Relaxed structures from a DFT study of the reaction Sn (adatom) + Sb (top layer) → Sn (top layer) + Sb (adatom) (an adatom's exchange into the top layer) on clean Si(001)-2×1, with its top layer of Sb

They can include metastable forms and reference structures, such as a clean host or a free molecule. Learned potentials proposed many of the starting structures, and made any amorphous part.

A slab (H32Sb16Si96Sn), relaxed in r2SCAN+rVV10 with the first 64 atoms held:
145
Lattice="15.3748 0 0 0 15.3748 0 0 0 25" pbc="T T F"
H 1.922 0.789 6
H 5.766 0.789 6
H 9.609 0.789 6
H 13.453 0.789 6
H 1.922 3.055 6
H 5.766 3.055 6
H 9.609 3.055 6
H 13.453 3.055 6
H 1.922 4.633 6
H 5.766 4.633 6
H 9.609 4.633 6
H 13.453 4.633 6
H 1.922 6.899 6
H 5.766 6.899 6
H 9.609 6.899 6
H 13.453 6.899 6
H 1.922 8.476 6
H 5.766 8.476 6
H 9.609 8.476 6
H 13.453 8.476 6
H 1.922 10.742 6
H 5.766 10.742 6
H 9.609 10.742 6
H 13.453 10.742 6
H 1.922 12.32 6
H 5.766 12.32 6
H 9.609 12.32 6
H 13.453 12.32 6
H 1.922 14.586 6
H 5.766 14.586 6
H 9.609 14.586 6
H 13.453 14.586 6
Si 1.922 1.922 6.968
Si 5.766 1.922 6.968
Si 9.609 1.922 6.968
Si 13.453 1.922 6.968
Si 1.922 5.766 6.968
Si 5.766 5.766 6.968
Si 9.609 5.766 6.968
Si 13.453 5.766 6.968
Si 1.922 9.609 6.968
Si 5.766 9.609 6.968
Si 9.609 9.609 6.968
Si 13.453 9.609 6.968
Si 1.922 13.453 6.968
Si 5.766 13.453 6.968
Si 9.609 13.453 6.968
Si 13.453 13.453 6.968
Si 0 1.922 8.327
Si 3.844 1.922 8.327
Si 7.687 1.922 8.327
Si 11.531 1.922 8.327
Si 0 5.766 8.327
Si 3.844 5.766 8.327
Si 7.687 5.766 8.327
Si 11.531 5.766 8.327
Si 0 9.609 8.327
Si 3.844 9.609 8.327
Si 7.687 9.609 8.327
Si 11.531 9.609 8.327
Si 0 13.453 8.327
Si 3.844 13.453 8.327
Si 7.687 13.453 8.327
Si 11.531 13.453 8.327
Si 3.864 0.005 9.674
Si 15.355 0.004 9.675
Si 3.872 3.844 9.684
Si 7.657 3.843 9.684
Si 11.561 3.844 9.684
Si 15.347 3.844 9.684
Si 3.86 7.682 9.672
Si 7.672 7.692 9.694
Si 11.545 7.693 9.693
Si 15.357 7.683 9.673
Si 3.871 11.531 9.682
Si 7.658 11.529 9.688
Si 11.56 11.53 9.688
Si 15.349 11.531 9.683
Si 7.671 15.371 9.693
Si 11.547 15.372 9.692
Si 1.922 3.843 10.971
Si 9.61 3.84 10.967
Si 1.922 7.69 10.97
Si 9.609 7.737 11.026
Si 1.922 11.532 10.972
Si 9.608 11.526 10.979
Si 9.61 15.341 11.018
Si 1.923 15.371 10.97
Si 5.757 0.014 11.089
Si 13.462 0.015 11.086
Si 5.766 3.84 11.117
Si 13.453 3.84 11.117
Si 5.753 7.669 11.082
Si 13.463 7.67 11.082
Si 5.761 11.533 11.114
Si 13.457 11.533 11.113
Si 1.921 1.919 12.288
Si 9.61 1.919 12.299
Si 1.922 5.767 12.288
Si 9.609 5.774 12.286
Si 1.922 9.611 12.294
Si 1.923 13.452 12.296
Si 9.608 9.67 12.392
Si 9.61 13.4 12.357
Si 5.762 1.918 12.512
Si 13.457 1.917 12.51
Si 5.756 5.766 12.507
Si 13.46 5.767 12.505
Si 5.735 9.574 12.468
Si 13.483 9.575 12.467
Si 5.754 13.483 12.479
Si 13.465 13.486 12.476
Si 0.109 1.918 13.743
Si 3.732 1.916 13.744
Si 7.793 1.915 13.748
Si 11.426 1.917 13.747
Si 0.112 5.768 13.743
Si 3.731 5.767 13.745
Si 7.793 5.756 13.732
Si 11.424 5.756 13.732
Si 0.104 9.611 13.738
Si 3.739 9.611 13.739
Si 3.744 13.449 13.738
Si 0.101 13.45 13.735
Si 7.703 9.627 13.765
Si 11.513 9.628 13.767
Si 7.74 13.447 13.753
Si 11.481 13.449 13.752
Sb 0.442 3.843 15.425
Sb 3.393 3.842 15.425
Sb 8.137 3.845 15.429
Sb 11.089 3.846 15.429
Sb 0.445 7.692 15.426
Sb 3.397 7.692 15.426
Sb 8.126 7.683 15.439
Sb 11.085 7.684 15.441
Sb 0.425 11.532 15.421
Sb 3.424 11.53 15.424
Sb 7.269 11.554 15.415
Sb 11.969 11.558 15.41
Sb 0.447 15.368 15.425
Sb 3.398 15.368 15.425
Sb 8.136 15.363 15.433
Sb 11.082 15.366 15.431
Sn 9.622 10.52 16.728

A slab (H32Sb16Si96Sn, net moment 2 μB), relaxed in r2SCAN+rVV10 with the first 64 atoms held:
145
Lattice="15.3748 0 0 0 15.3748 0 0 0 25" pbc="T T F"
H 1.922 0.789 6
H 5.766 0.789 6
H 9.609 0.789 6
H 13.453 0.789 6
H 1.922 3.055 6
H 5.766 3.055 6
H 9.609 3.055 6
H 13.453 3.055 6
H 1.922 4.633 6
H 5.766 4.633 6
H 9.609 4.633 6
H 13.453 4.633 6
H 1.922 6.899 6
H 5.766 6.899 6
H 9.609 6.899 6
H 13.453 6.899 6
H 1.922 8.476 6
H 5.766 8.476 6
H 9.609 8.476 6
H 13.453 8.476 6
H 1.922 10.742 6
H 5.766 10.742 6
H 9.609 10.742 6
H 13.453 10.742 6
H 1.922 12.32 6
H 5.766 12.32 6
H 9.609 12.32 6
H 13.453 12.32 6
H 1.922 14.586 6
H 5.766 14.586 6
H 9.609 14.586 6
H 13.453 14.586 6
Si 1.922 1.922 6.968
Si 5.766 1.922 6.968
Si 9.609 1.922 6.968
Si 13.453 1.922 6.968
Si 1.922 5.766 6.968
Si 5.766 5.766 6.968
Si 9.609 5.766 6.968
Si 13.453 5.766 6.968
Si 1.922 9.609 6.968
Si 5.766 9.609 6.968
Si 9.609 9.609 6.968
Si 13.453 9.609 6.968
Si 1.922 13.453 6.968
Si 5.766 13.453 6.968
Si 9.609 13.453 6.968
Si 13.453 13.453 6.968
Si 0 1.922 8.327
Si 3.844 1.922 8.327
Si 7.687 1.922 8.327
Si 11.531 1.922 8.327
Si 0 5.766 8.327
Si 3.844 5.766 8.327
Si 7.687 5.766 8.327
Si 11.531 5.766 8.327
Si 0 9.609 8.327
Si 3.844 9.609 8.327
Si 7.687 9.609 8.327
Si 11.531 9.609 8.327
Si 0 13.453 8.327
Si 3.844 13.453 8.327
Si 7.687 13.453 8.327
Si 11.531 13.453 8.327
Si 3.861 0.002 9.68
Si 7.666 0.002 9.681
Si 11.564 0.003 9.678
Si 3.872 3.844 9.684
Si 7.659 3.844 9.684
Si 11.561 3.844 9.684
Si 15.346 3.844 9.685
Si 3.861 7.685 9.68
Si 7.665 7.686 9.681
Si 11.564 7.684 9.677
Si 15.35 7.69 9.691
Si 3.869 11.531 9.684
Si 7.662 11.531 9.682
Si 11.556 11.531 9.688
Si 15.344 11.531 9.689
Si 15.349 15.372 9.691
Si 9.621 0.004 10.964
Si 1.922 3.844 10.971
Si 9.61 3.844 10.97
Si 1.923 7.701 10.99
Si 9.621 7.683 10.964
Si 1.922 11.531 10.978
Si 9.605 11.531 10.977
Si 1.922 15.361 10.989
Si 5.759 0.018 11.088
Si 13.45 0 11.115
Si 5.765 3.844 11.114
Si 13.453 3.844 11.118
Si 5.759 7.67 11.088
Si 13.449 7.688 11.114
Si 5.767 11.531 11.106
Si 13.448 11.531 11.122
Si 1.922 1.92 12.294
Si 9.612 1.922 12.291
Si 1.922 5.767 12.295
Si 9.612 5.765 12.291
Si 1.921 9.628 12.326
Si 9.615 9.598 12.288
Si 1.921 13.434 12.326
Si 9.615 13.464 12.288
Si 5.766 1.923 12.511
Si 13.453 1.92 12.515
Si 5.766 5.764 12.51
Si 13.453 5.767 12.515
Si 5.763 9.584 12.47
Si 13.439 9.604 12.518
Si 5.762 13.478 12.471
Si 13.439 13.458 12.518
Si 0.109 1.919 13.748
Si 3.737 1.923 13.745
Si 7.797 1.929 13.743
Si 11.422 1.921 13.747
Si 0.109 5.769 13.748
Si 3.737 5.764 13.745
Si 7.797 5.758 13.743
Si 11.422 5.766 13.746
Si 7.772 9.524 13.691
Si 3.772 9.589 13.747
Si 3.772 13.474 13.748
Si 7.772 13.539 13.691
Si 0.085 9.622 13.763
Si 11.415 9.622 13.769
Si 0.085 13.441 13.763
Si 11.415 13.439 13.769
Sn 8.169 11.531 15.204
Sb 3.402 0.006 15.438
Sb 8.121 0.018 15.432
Sb 11.074 0.004 15.434
Sb 0.447 3.844 15.43
Sb 3.398 3.844 15.43
Sb 8.132 3.844 15.425
Sb 11.084 3.844 15.429
Sb 0.45 7.69 15.434
Sb 3.403 7.681 15.438
Sb 8.121 7.67 15.431
Sb 11.074 7.684 15.434
Sb 3.523 11.531 15.425
Sb 0.449 15.372 15.434
Sb 0.304 11.531 15.46
Sb 11.12 11.531 15.489
Sb 6.09 11.529 17.105

A slab (H32Sb16Si96Sn, net moment 2 μB), relaxed in r2SCAN+rVV10 with the first 64 atoms held:
145
Lattice="15.3748 0 0 0 15.3748 0 0 0 25" pbc="T T F"
H 1.922 0.789 6
H 5.766 0.789 6
H 9.609 0.789 6
H 13.453 0.789 6
H 1.922 3.055 6
H 5.766 3.055 6
H 9.609 3.055 6
H 13.453 3.055 6
H 1.922 4.633 6
H 5.766 4.633 6
H 9.609 4.633 6
H 13.453 4.633 6
H 1.922 6.899 6
H 5.766 6.899 6
H 9.609 6.899 6
H 13.453 6.899 6
H 1.922 8.476 6
H 5.766 8.476 6
H 9.609 8.476 6
H 13.453 8.476 6
H 1.922 10.742 6
H 5.766 10.742 6
H 9.609 10.742 6
H 13.453 10.742 6
H 1.922 12.32 6
H 5.766 12.32 6
H 9.609 12.32 6
H 13.453 12.32 6
H 1.922 14.586 6
H 5.766 14.586 6
H 9.609 14.586 6
H 13.453 14.586 6
Si 1.922 1.922 6.968
Si 5.766 1.922 6.968
Si 9.609 1.922 6.968
Si 13.453 1.922 6.968
Si 1.922 5.766 6.968
Si 5.766 5.766 6.968
Si 9.609 5.766 6.968
Si 13.453 5.766 6.968
Si 1.922 9.609 6.968
Si 5.766 9.609 6.968
Si 9.609 9.609 6.968
Si 13.453 9.609 6.968
Si 1.922 13.453 6.968
Si 5.766 13.453 6.968
Si 9.609 13.453 6.968
Si 13.453 13.453 6.968
Si 0 1.922 8.327
Si 3.844 1.922 8.327
Si 7.687 1.922 8.327
Si 11.531 1.922 8.327
Si 0 5.766 8.327
Si 3.844 5.766 8.327
Si 7.687 5.766 8.327
Si 11.531 5.766 8.327
Si 0 9.609 8.327
Si 3.844 9.609 8.327
Si 7.687 9.609 8.327
Si 11.531 9.609 8.327
Si 0 13.453 8.327
Si 3.844 13.453 8.327
Si 7.687 13.453 8.327
Si 11.531 13.453 8.327
Si 3.866 0.003 9.677
Si 15.356 0.006 9.672
Si 3.873 3.844 9.685
Si 7.658 3.844 9.684
Si 11.558 3.844 9.686
Si 15.345 3.844 9.685
Si 3.865 7.684 9.677
Si 7.666 7.691 9.691
Si 11.546 7.689 9.688
Si 15.356 7.681 9.672
Si 3.873 11.531 9.683
Si 7.663 11.531 9.691
Si 11.562 11.531 9.685
Si 15.346 11.531 9.684
Si 7.666 15.371 9.691
Si 11.546 15.373 9.688
Si 1.922 -0.001 10.97
Si 1.921 3.844 10.969
Si 9.607 3.844 10.973
Si 1.922 7.688 10.97
Si 9.605 7.717 11.009
Si 1.923 11.531 10.968
Si 9.617 11.531 10.982
Si 9.605 15.346 11.009
Si 5.757 0.013 11.097
Si 13.463 0.024 11.079
Si 5.767 3.844 11.118
Si 13.452 3.844 11.117
Si 5.756 7.674 11.097
Si 13.463 7.663 11.079
Si 5.765 11.531 11.116
Si 13.453 11.531 11.115
Si 1.921 1.922 12.29
Si 9.606 1.918 12.297
Si 1.921 5.765 12.29
Si 9.606 5.77 12.297
Si 1.922 9.611 12.292
Si 1.923 13.451 12.292
Si 9.618 9.651 12.358
Si 9.619 13.412 12.358
Si 5.764 1.921 12.515
Si 13.452 1.922 12.511
Si 5.764 5.766 12.515
Si 13.452 5.766 12.511
Si 5.75 9.585 12.489
Si 13.469 9.566 12.462
Si 5.751 13.477 12.489
Si 13.47 13.497 12.463
Si 0.108 1.921 13.743
Si 3.733 1.921 13.744
Si 11.421 1.927 13.747
Si 0.108 5.767 13.743
Si 3.733 5.766 13.744
Si 11.421 5.762 13.747
Si 11.498 9.549 13.747
Si 0.095 9.598 13.723
Si 3.733 9.611 13.746
Si 0.095 13.464 13.723
Si 3.734 13.45 13.746
Si 11.499 13.517 13.748
Si 7.794 1.915 13.752
Si 7.794 5.772 13.753
Si 7.747 9.604 13.762
Si 7.749 13.457 13.762
Sb 3.396 -0.001 15.427
Sb 11.084 0.024 15.448
Sb 0.444 3.844 15.426
Sb 3.395 3.844 15.427
Sb 8.135 3.843 15.432
Sb 11.087 3.844 15.428
Sb 0.444 7.692 15.423
Sb 3.396 7.689 15.427
Sb 8.141 7.692 15.448
Sb 11.084 7.666 15.447
Sb 0.342 11.531 15.399
Sb 3.366 11.531 15.432
Sb 7.314 11.531 15.41
Sn 11.706 11.532 15.353
Sb 0.445 15.37 15.423
Sb 8.141 15.37 15.448
Sb 9.555 11.5 17.177
